Relaxed structures from a DFT study of an O vacancy in amorphous Ga-Zn oxide (Ga:Zn = 2:1)

They can include metastable forms and reference structures, such as a clean host or a free molecule. Learned potentials proposed many of the starting structures, and made any amorphous part.

A periodic cell (Ga48O95Zn24), relaxed in HSE06:
167
Lattice="12.8389 0 0 0 12.8389 0 0 0 12.8389" pbc="T T T"
O 6.194 2.735 0.004
Zn 9.369 7.8 0.025
O 11.37 10.642 0.061
Ga 12.422 3.891 0.23
Zn 4.593 8.086 0.226
O 11.791 2.107 0.416
O 5.895 9.652 0.449
O 0.666 12.535 0.435
O 4.856 6.069 0.476
O 5.488 12.48 0.633
Zn 3.576 12.215 0.8
Ga 10.048 1.417 0.886
O 7.249 4.748 0.897
O 9.489 12.466 0.895
Zn 2.628 2.788 1.098
O 7.814 7.738 1.292
O 10.888 7.971 1.339
Ga 7.317 2.959 1.418
Ga 12.007 6.536 1.431
O 3.273 8.77 1.412
Ga 12.76 0.934 1.535
Ga 1.492 8.641 1.519
O 11.696 4.736 1.739
Ga 11.404 9.73 1.657
O 9.029 2.606 1.882
Ga 6.98 9.267 1.879
Ga 7.517 6.108 2.079
O 3.975 3.754 2.159
Ga 4.486 5.572 2.165
O 0.814 7 2.198
O 1.264 1.956 2.252
O 0.343 9.924 2.303
O 7.526 10.96 2.389
O 11.25 0.749 2.529
Zn 5.904 12.066 2.528
Ga 9.154 11.791 2.588
Zn 10.16 4.022 2.718
O 3.914 11.726 2.77
O 6.386 2.203 2.915
O 9.116 5.683 2.88
Zn 3.979 9.633 2.984
O 10.355 10.472 2.953
O 6.04 5.913 3.149
O 5.787 9.009 3.339
O 3.425 6.363 3.407
Ga 4.776 2.905 3.596
Ga 1.657 6.087 3.585
O 8.89 0.356 3.815
Ga 1.691 2.508 3.914
Ga 0.926 10.505 4.007
O 3.395 1.672 4.059
O 1.312 4.348 4.101
O 2.432 9.457 4.09
Ga 10.573 1.225 4.178
O 8.485 8.41 4.226
Ga 3.223 12.618 4.237
Ga 7.342 1.263 4.287
Ga 9.355 6.799 4.302
O 1.403 12.294 4.277
O 10.345 3.02 4.361
O 11.011 7.54 4.472
O 6.103 12.743 4.49
Zn 10.421 9.587 4.715
Zn 5.01 6.032 4.834
Ga 6.832 8.785 4.835
O 4.914 4.027 5.021
O 12.42 10.066 5.143
O 1.05 6.841 5.154
O 0.72 2.293 5.443
O 11.323 0.309 5.526
Zn 2.403 8.222 5.549
O 7.421 2.463 5.619
Zn 8.982 3.644 5.567
O 8.867 5.634 5.668
Ga 12.165 6.924 5.698
Zn 0.345 0.371 5.78
Ga 0.563 4.093 5.85
O 3.87 12.074 5.928
O 6.443 7.301 5.992
O 6.707 10.217 5.982
Ga 5.743 11.785 6.046
O 11.884 5.133 6.225
O 3.817 6.978 6.176
O 9.905 10.511 6.31
Zn 5.796 3.278 6.524
Ga 7.926 6.557 6.932
O 1.684 9.378 6.898
Ga 12.755 9.737 6.894
Zn 10.45 12.206 6.952
O 1.778 4.483 7.168
O 11.967 8.032 7.192
Zn 8.342 9.965 7.162
Ga 3.216 5.696 7.332
O 8.898 8.046 7.339
O 1.323 0.017 7.383
O 9.615 3.366 7.41
Zn 5.186 7.933 7.357
Ga 3.147 12.767 7.536
O 4.375 4.37 7.821
Ga 10.902 4.578 7.789
O 5.873 12.283 7.844
O 3.883 1.508 7.993
O 4.804 9.64 8.059
Ga 10.477 7.797 8.227
Zn 2.882 9.688 8.231
O 12.34 10.988 8.191
O 6.529 2.943 8.295
Zn 2.949 3.097 8.395
O 7.536 5.558 8.383
Ga 8.33 2.9 8.64
O 12.409 4.005 8.623
O 2.294 6.549 8.667
Zn 5.696 1.204 8.796
O 10.261 6.04 8.781
Zn 5.84 4.743 9.025
Ga 0.915 5.287 9
O 4.953 6.823 8.974
O 7.674 10.236 9.005
Ga 5.927 10.787 8.97
Ga 9.997 0.335 9.086
O 2.796 11.576 9.065
Ga 0.912 12.126 9.09
O 8.357 1.197 9.361
O 10.419 9.07 9.57
Zn 12.823 2.406 9.661
O 11.016 1.738 9.838
Ga 11.442 10.605 9.797
O 1.863 3.865 9.874
Ga 8.629 5.805 9.991
O 12.733 6.528 9.978
O 1.058 0.871 10.074
O 8.913 3.935 10.094
Ga 3.392 7.344 10.063
O 7.834 7.619 10.137
O 2.601 9.041 10.073
Ga 8.629 9.284 10.243
Ga 6.119 7.153 10.412
O 10.221 11.776 10.494
O 0.224 11.02 10.584
O 5.704 1.077 10.698
Ga 3.362 10.6 10.704
O 5.189 10.932 10.683
O 6.49 5.365 10.861
Ga 10.119 2.837 10.991
Ga 11.417 5.868 11.084
Zn 7.625 0.895 11.201
O 4.799 8.048 11.198
O 11.483 4.028 11.442
O 2.535 6.345 11.396
Ga 2.528 4.518 11.49
O 9.719 6.395 11.48
Zn 0.89 7.443 11.513
O 4.201 3.749 11.673
O 7.757 11.857 11.706
Zn 1.753 0.465 11.782
Ga 4.791 1.912 11.991
O 8.986 9.533 12.01
O 9.136 1.835 12.131
O 2.59 11.399 12.129
Ga 9.552 11.336 12.218
Ga 6.179 11.212 12.318
Ga 5.792 4.65 12.44
Ga 0.379 10.848 12.435
O 12.53 6.195 12.552
O 0.829 9.012 12.663
O 3.25 1.285 12.81
O 1.424 3.831 12.814

A periodic cell (Ga48O95Zn24), relaxed in r2SCAN:
167
Lattice="12.8389 0 0 0 12.8389 0 0 0 12.8389" pbc="T T T"
O 3.258 1.184 0.037
O 6.214 2.624 0.03
Zn 9.373 7.788 0.022
O 11.374 10.657 0.043
Ga 12.423 3.89 0.234
Zn 4.563 8.099 0.22
O 11.816 2.099 0.393
O 0.71 12.532 0.448
O 4.882 6.14 0.503
O 5.843 9.709 0.479
O 5.428 12.549 0.526
Ga 10.083 1.417 0.878
O 7.177 4.715 0.891
Zn 3.436 12.112 0.865
O 9.499 12.475 0.893
Zn 2.761 2.854 0.967
O 7.791 7.746 1.26
O 10.871 7.982 1.346
Ga 7.335 2.94 1.423
Ga 11.999 6.545 1.429
O 3.26 8.847 1.387
Ga 12.812 0.963 1.534
Ga 1.481 8.653 1.504
Ga 11.397 9.744 1.645
O 11.69 4.742 1.741
O 9.056 2.608 1.875
Ga 6.975 9.278 1.871
Ga 7.492 6.103 2.041
O 1.341 1.996 2.175
O 3.993 3.794 2.194
Ga 4.496 5.614 2.18
O 0.815 7.016 2.191
O 0.337 9.944 2.289
O 7.497 11.005 2.34
O 11.289 0.769 2.529
Zn 5.887 12.084 2.52
Ga 9.146 11.806 2.583
Zn 10.164 4.026 2.724
O 9.107 5.685 2.833
O 3.934 11.727 2.753
O 6.393 2.18 2.923
O 10.33 10.469 2.943
Zn 3.988 9.594 3.004
O 6.058 5.931 3.174
O 5.796 9.02 3.343
O 3.441 6.437 3.417
Ga 4.797 2.925 3.614
Ga 1.673 6.113 3.578
O 8.902 0.358 3.824
Ga 1.72 2.532 3.849
Ga 0.925 10.511 3.996
O 3.42 1.68 4.067
O 1.34 4.369 4.082
O 2.432 9.456 4.082
Ga 10.595 1.229 4.179
O 8.494 8.424 4.207
O 1.414 12.303 4.249
Ga 3.235 12.635 4.234
Ga 7.346 1.254 4.307
Ga 9.345 6.792 4.269
O 10.343 3.026 4.369
O 11.01 7.53 4.441
O 6.097 12.732 4.483
Zn 10.409 9.572 4.698
Ga 6.842 8.782 4.844
Zn 5.033 6.044 4.853
O 4.925 4.043 5.048
O 12.404 10.061 5.11
O 1.058 6.851 5.157
O 0.712 2.288 5.367
O 11.342 0.281 5.513
O 7.405 2.452 5.649
Zn 8.958 3.641 5.556
O 8.86 5.628 5.645
Zn 2.414 8.224 5.55
Ga 12.163 6.917 5.678
Zn 0.366 0.381 5.76
Ga 0.571 4.083 5.819
O 3.867 12.06 5.921
O 6.445 7.298 5.996
O 6.736 10.223 5.987
Ga 5.744 11.778 6.048
O 11.884 5.123 6.201
O 3.822 6.98 6.178
O 9.943 10.481 6.325
Zn 5.764 3.264 6.562
Ga 7.926 6.538 6.933
O 1.676 9.414 6.862
Ga 12.735 9.743 6.868
Zn 10.492 12.185 6.955
O 1.778 4.457 7.154
O 11.971 8.027 7.177
Zn 8.364 9.964 7.17
Ga 3.21 5.677 7.312
O 8.892 8.037 7.337
O 1.33 0.041 7.374
O 9.613 3.358 7.392
Zn 5.191 7.922 7.371
Ga 3.16 12.77 7.534
O 4.37 4.357 7.836
Ga 10.905 4.569 7.769
O 5.861 12.288 7.847
O 3.897 1.518 7.989
O 4.798 9.641 8.038
Ga 10.483 7.791 8.216
Zn 2.876 9.694 8.197
O 12.329 11 8.168
O 6.512 2.922 8.328
Zn 2.943 3.084 8.433
O 7.531 5.522 8.378
Ga 8.325 2.902 8.627
O 12.407 4.013 8.624
O 2.286 6.556 8.636
Zn 5.675 1.197 8.846
O 10.255 6.032 8.769
Ga 0.908 5.302 8.986
O 4.953 6.817 8.983
O 7.677 10.227 9.003
Ga 5.928 10.781 8.955
Ga 10.044 0.343 9.054
Zn 5.825 4.726 9.052
O 2.801 11.577 9.057
Ga 0.914 12.138 9.081
O 8.396 1.186 9.321
O 10.417 9.059 9.568
Zn 0.03 2.438 9.679
O 11.06 1.741 9.815
Ga 11.44 10.601 9.783
O 1.86 3.884 9.88
Ga 8.639 5.796 9.978
O 12.722 6.554 9.957
Ga 3.384 7.353 10.039
O 2.567 9.038 10.036
O 1.089 0.885 10.074
O 8.916 3.926 10.091
O 7.814 7.592 10.144
Ga 8.621 9.258 10.246
Ga 6.097 7.122 10.457
O 10.221 11.782 10.477
O 0.225 11.031 10.565
O 5.779 0.958 10.725
Ga 3.356 10.572 10.687
O 5.184 10.916 10.668
O 6.419 5.321 10.882
Ga 10.15 2.837 10.969
Ga 11.421 5.878 11.079
Zn 7.714 0.874 11.153
O 4.787 8.091 11.191
O 11.501 4.036 11.429
O 2.519 6.393 11.389
Ga 2.521 4.562 11.508
O 9.713 6.387 11.481
Zn 0.874 7.478 11.484
O 7.775 11.844 11.716
Zn 1.782 0.492 11.777
O 4.092 3.748 11.926
O 8.983 9.521 12.014
O 9.178 1.816 12.108
O 2.571 11.359 12.114
Ga 9.575 11.328 12.215
Ga 5.02 1.361 12.31
Ga 6.186 11.193 12.274
Ga 0.399 10.863 12.419
Ga 5.686 4.578 12.458
O 12.524 6.23 12.544
O 0.812 9.021 12.649
O 1.401 3.852 12.81

A periodic cell (Ga48O95Zn24), relaxed in HSE06:
167
Lattice="12.8389 0 0 0 12.8389 0 0 0 12.8389" pbc="T T T"
O 3.271 1.174 0.029
Zn 9.373 7.791 0.022
O 6.182 2.627 0.053
O 11.362 10.649 0.058
Ga 12.409 3.87 0.245
Zn 4.562 8.095 0.221
O 11.803 2.091 0.394
O 0.698 12.528 0.438
O 4.88 6.144 0.527
O 5.853 9.701 0.477
O 5.435 12.53 0.525
Ga 10.072 1.411 0.871
Zn 2.783 2.87 0.929
O 7.151 4.712 0.905
Zn 3.443 12.115 0.866
O 9.503 12.469 0.886
O 7.793 7.744 1.27
O 10.875 7.98 1.348
Ga 7.323 2.941 1.425
Ga 12.008 6.551 1.419
O 3.25 8.847 1.386
Ga 12.811 0.961 1.526
Ga 1.475 8.66 1.497
O 11.678 4.754 1.725
Ga 11.398 9.739 1.657
O 9.047 2.61 1.853
Ga 6.974 9.274 1.873
Ga 7.478 6.103 2.043
O 1.34 1.996 2.159
O 3.986 3.799 2.213
Ga 4.493 5.612 2.196
O 0.817 7.02 2.183
O 0.334 9.934 2.303
O 7.503 10.999 2.332
O 11.292 0.767 2.52
Zn 5.891 12.066 2.535
Ga 9.148 11.802 2.574
Zn 10.149 4.034 2.706
O 9.086 5.686 2.842
O 3.939 11.732 2.76
O 6.395 2.182 2.93
O 10.329 10.47 2.945
Zn 3.979 9.587 3.002
O 6.051 5.946 3.18
O 5.798 9.034 3.344
O 3.433 6.434 3.421
Ga 4.797 2.92 3.613
Ga 1.669 6.114 3.567
O 8.903 0.361 3.805
Ga 1.726 2.54 3.825
Ga 0.93 10.508 4.003
O 3.418 1.679 4.055
O 1.342 4.372 4.069
O 2.438 9.466 4.102
Ga 10.594 1.233 4.161
O 8.481 8.419 4.213
Ga 3.235 12.638 4.236
Ga 7.353 1.253 4.303
O 10.334 3.025 4.344
Ga 9.333 6.794 4.27
O 1.421 12.296 4.253
O 10.995 7.526 4.457
O 6.114 12.73 4.494
Zn 10.412 9.58 4.706
Ga 6.834 8.782 4.844
Zn 5.026 6.033 4.859
O 4.941 4.032 5.046
O 1.045 6.85 5.137
O 12.412 10.072 5.124
O 0.741 2.3 5.355
O 11.343 0.319 5.512
Zn 2.409 8.208 5.549
O 7.426 2.449 5.638
Zn 8.978 3.643 5.558
O 8.852 5.633 5.646
Ga 12.159 6.909 5.673
Zn 0.37 0.401 5.75
Ga 0.6 4.09 5.811
O 3.874 12.086 5.926
O 6.445 7.305 6.001
O 6.721 10.222 5.983
Ga 5.745 11.783 6.056
O 11.905 5.115 6.2
O 3.822 6.969 6.187
O 9.918 10.501 6.315
Zn 5.796 3.26 6.55
Ga 7.925 6.544 6.93
O 1.68 9.381 6.877
Ga 12.752 9.731 6.871
Zn 10.494 12.196 6.936
O 1.793 4.463 7.153
O 11.967 8.026 7.164
Zn 8.35 9.964 7.165
Ga 3.225 5.678 7.336
O 8.887 8.039 7.343
O 1.321 0.035 7.374
O 9.624 3.368 7.397
Zn 5.188 7.922 7.374
Ga 3.145 12.776 7.535
O 4.382 4.354 7.839
Ga 10.927 4.566 7.763
O 5.881 12.283 7.85
O 3.887 1.505 8.021
O 4.799 9.647 8.031
Ga 10.484 7.799 8.202
Zn 2.879 9.698 8.203
O 12.345 10.98 8.173
O 6.531 2.913 8.319
Zn 2.953 3.094 8.431
O 7.531 5.537 8.381
Ga 8.339 2.9 8.627
O 12.42 4.016 8.628
O 2.291 6.551 8.649
O 10.261 6.037 8.733
Zn 5.675 1.193 8.851
Ga 0.916 5.303 8.996
O 4.946 6.821 8.981
O 7.669 10.207 9.008
Ga 5.929 10.775 8.952
Ga 10.063 0.351 9.064
Zn 5.841 4.705 9.053
O 2.793 11.576 9.053
Ga 0.909 12.133 9.08
O 8.415 1.191 9.319
O 10.413 9.062 9.553
Zn 0.026 2.429 9.677
O 11.056 1.759 9.828
Ga 11.432 10.604 9.771
O 1.871 3.895 9.887
Ga 8.678 5.809 9.944
O 12.72 6.547 9.955
Ga 3.393 7.357 10.046
O 2.586 9.043 10.041
O 1.081 0.874 10.073
O 8.917 3.938 10.084
O 7.809 7.57 10.157
Ga 8.619 9.235 10.236
Ga 6.093 7.089 10.456
O 10.228 11.782 10.484
O 0.211 11.031 10.566
O 5.791 0.966 10.732
Ga 3.357 10.583 10.684
O 5.185 10.913 10.664
O 6.354 5.292 10.891
Ga 10.14 2.85 10.975
Zn 7.727 0.854 11.14
Ga 11.436 5.882 11.094
O 4.8 8.072 11.193
O 2.513 6.406 11.388
O 11.482 4.047 11.454
Ga 2.493 4.582 11.52
O 9.73 6.403 11.455
Zn 0.875 7.498 11.473
O 7.776 11.833 11.724
Zn 1.794 0.472 11.771
O 4.037 3.765 12.004
O 8.989 9.514 11.995
O 9.173 1.822 12.104
O 2.583 11.368 12.109
Ga 9.574 11.317 12.211
Ga 5.038 1.328 12.324
Ga 6.189 11.178 12.27
Ga 0.368 10.868 12.415
Ga 5.652 4.577 12.479
O 12.53 6.266 12.539
O 0.81 9.041 12.649
O 1.376 3.861 12.813
